Relaxed crystal structures

NaPt4Si4 (I422), relaxed in r2SCAN:
{"group": "I422", "cell": {"a": 8.284, "c": 4.632}, "sites": [["Na", "2a", 0, 0, 0], ["Pt", "8j", 0.1756, 0.6756, 0.25], ["Si", "8j", 0.3861, 0.8861, 0.25]]}

LaRh4Si4 (I422), relaxed in r2SCAN:
{"group": "I422", "cell": {"a": 8.212, "c": 4.559}, "sites": [["La", "2a", 0, 0, 0], ["Rh", "8j", 0.1784, 0.6784, 0.25], ["Si", "8j", 0.391, 0.891, 0.25]]}

Sc4PtSi4 (C2/m), relaxed in r2SCAN:
{"group": "C2/m", "cell": {"a": 9.841, "b": 3.94, "c": 8.579, "beta": 108.74}, "sites": [["Pt", "2c", 0, 0, 0.5], ["Sc", "4i", 0.8916, 0, 0.1124], ["Sc", "4i", 0.2424, 0, 0.3424], ["Si", "4i", 0.6118, 0, 0.114], ["Si", "4i", 0.535, 0, 0.3504]]}
